Relaxed surfaces of Er3CuSiS7 (P63)

Miller indices refer to the conventional cell with roughly a = 9.8 Å, c = 5.7 Å. A slab's termination, or an adsorbate's site, needn't be the most stable one. Unless it was free, the lattice is the bulk crystal's, which may come from another functional.

A (10-10) slab (4 Cu, 12 Er, 28 S and 4 Si atoms), relaxed in r2SCAN+rVV10:
48
Lattice="5.6606 0 0 0 9.732 0 0 0 31.7365" pbc="T T F"
S 1.234 1.602 7.63
S 1.234 7.84 8.069
Si 0.486 0.007 8.752
Er 0.122 5.492 8.94
S 4.05 9.7 8.926
S 2.807 5.106 9.217
Er 2.734 2.27 9.736
S 5.462 3.164 10.252
Er 2.814 7.766 10.457
S 1.296 0.216 10.781
S 5.512 6.923 10.968
Cu 2.623 4.85 11.468
Cu 5.377 4.831 11.701
S 2.635 2.819 12.421
S 4.174 9.414 12.554
Er 5.649 1.983 12.722
S 2.661 6.542 12.938
Er 0.031 7.23 13.638
S 5.487 4.514 13.872
S 1.227 9.728 14.485
Si 3.326 9.723 14.474
Er 2.814 4.381 14.631
S 4.184 1.811 15.168
S 4.184 8.192 15.699
S 1.353 6.406 16.038
S 1.354 3.055 16.568
Er 5.645 0.485 17.105
Si 0.496 4.875 17.263
S 4.058 4.87 17.251
S 2.657 0.352 17.865
Er 2.862 7.368 18.099
S 5.492 8.056 18.798
Er 2.819 2.883 19.014
S 1.344 5.184 19.182
S 5.466 2.047 19.316
Cu 2.546 0.035 20.035
Cu 5.454 0.016 20.269
S 2.682 7.675 20.768
S 4.126 4.651 20.955
Er 5.644 6.832 21.279
S 2.632 1.702 21.484
Er 5.565 2.596 22
S 5.637 9.492 22.519
S 1.22 4.899 22.81
Er 2.952 9.107 22.796
Si 3.316 4.859 22.984
S 4.065 6.758 23.668
S 4.065 3.264 24.107

A (10-10) slab (6 Cu, 18 Er, 42 S and 6 Si atoms), relaxed in r2SCAN+rVV10 with the first 28 atoms held:
72
Lattice="5.6606 0 0 0 9.732 0 0 0 40.1647" pbc="T T F"
S 4.182 1.813 15.194
S 4.182 8.193 15.668
S 1.352 6.405 16.068
S 1.352 3.053 16.543
Er 0.004 0.453 17.064
Si 0.504 4.866 17.273
S 4.066 4.866 17.273
S 2.641 0.305 17.894
Er 2.835 7.345 18.181
S 5.471 7.99 18.724
Er 2.835 2.841 18.966
S 1.352 5.14 19.208
S 5.471 2.047 19.252
Cu 2.526 0 20.082
Cu 5.356 0 20.082
S 2.641 7.685 20.912
S 4.182 4.592 20.957
Er 0.004 6.891 21.199
S 2.641 1.743 21.44
Er 0.004 2.387 21.984
S 5.471 9.427 22.27
S 1.235 4.866 22.892
Si 3.334 4.866 22.892
Er 2.835 9.279 23.101
S 4.182 6.679 23.622
S 4.182 3.327 24.096
S 1.352 1.539 24.496
S 1.352 7.919 24.971
S 1.245 1.617 7.635
S 1.242 7.851 8.07
Si 0.495 0.019 8.754
Er 0.135 5.498 8.943
S 4.059 9.711 8.921
S 2.815 5.115 9.222
Er 2.745 2.279 9.745
S 5.47 3.174 10.26
Er 2.822 7.779 10.455
S 1.303 0.226 10.783
S 5.516 6.934 10.966
Cu 2.625 4.862 11.472
Cu 5.379 4.844 11.704
S 2.642 2.834 12.432
S 4.184 9.437 12.541
Er 5.656 2.001 12.732
S 2.665 6.557 12.938
Er 0.04 7.244 13.631
S 5.49 4.532 13.875
S 1.236 0.004 14.469
Si 3.336 0.001 14.462
Er 2.823 4.402 14.637
Er 5.654 5.33 25.527
Si 0.506 9.731 25.703
S 4.066 9.728 25.696
S 2.66 5.2 26.289
Er 2.87 2.488 26.533
S 5.495 3.175 27.226
Er 2.825 7.731 27.433
S 1.354 0.295 27.624
S 5.472 6.898 27.733
Cu 2.549 4.888 28.461
Cu 5.456 4.87 28.692
S 2.686 2.798 29.199
S 4.134 9.506 29.382
Er 5.652 1.953 29.709
S 2.64 6.558 29.905
Er 5.575 7.453 30.42
S 5.645 4.617 30.943
S 1.228 0.021 31.243
Er 2.965 4.234 31.222
Si 3.325 9.713 31.411
S 4.073 1.881 32.095
S 4.076 8.116 32.53
